Relaxed crystal structures

LuPd2Cu (Pnma), relaxed in r2SCAN:
{"group": "Pnma", "cell": {"a": 7.096, "b": 7.144, "c": 5.282}, "sites": [["Lu", "4c", 0.0291, 0.25, 0.123], ["Pd", "8d", 0.1828, 0.0481, 0.6002], ["Cu", "4c", 0.3896, 0.25, 0.8698]]}

CaPd2As (Pnma), relaxed in PBEsol:
{"group": "Pnma", "cell": {"a": 7.415, "b": 7.029, "c": 5.531}, "sites": [["Ca", "4c", 0.024, 0.25, 0.1339], ["Pd", "8d", 0.174, 0.0517, 0.5911], ["As", "4c", 0.3734, 0.25, 0.8609]]}

LaPd2As (Pnma), relaxed in r2SCAN:
{"group": "Pnma", "cell": {"a": 8.338, "b": 6.92, "c": 5.604}, "sites": [["La", "4c", 0.0468, 0.25, 0.1535], ["Pd", "8d", 0.1995, 0.0464, 0.5931], ["As", "4c", 0.3875, 0.25, 0.8471]]}
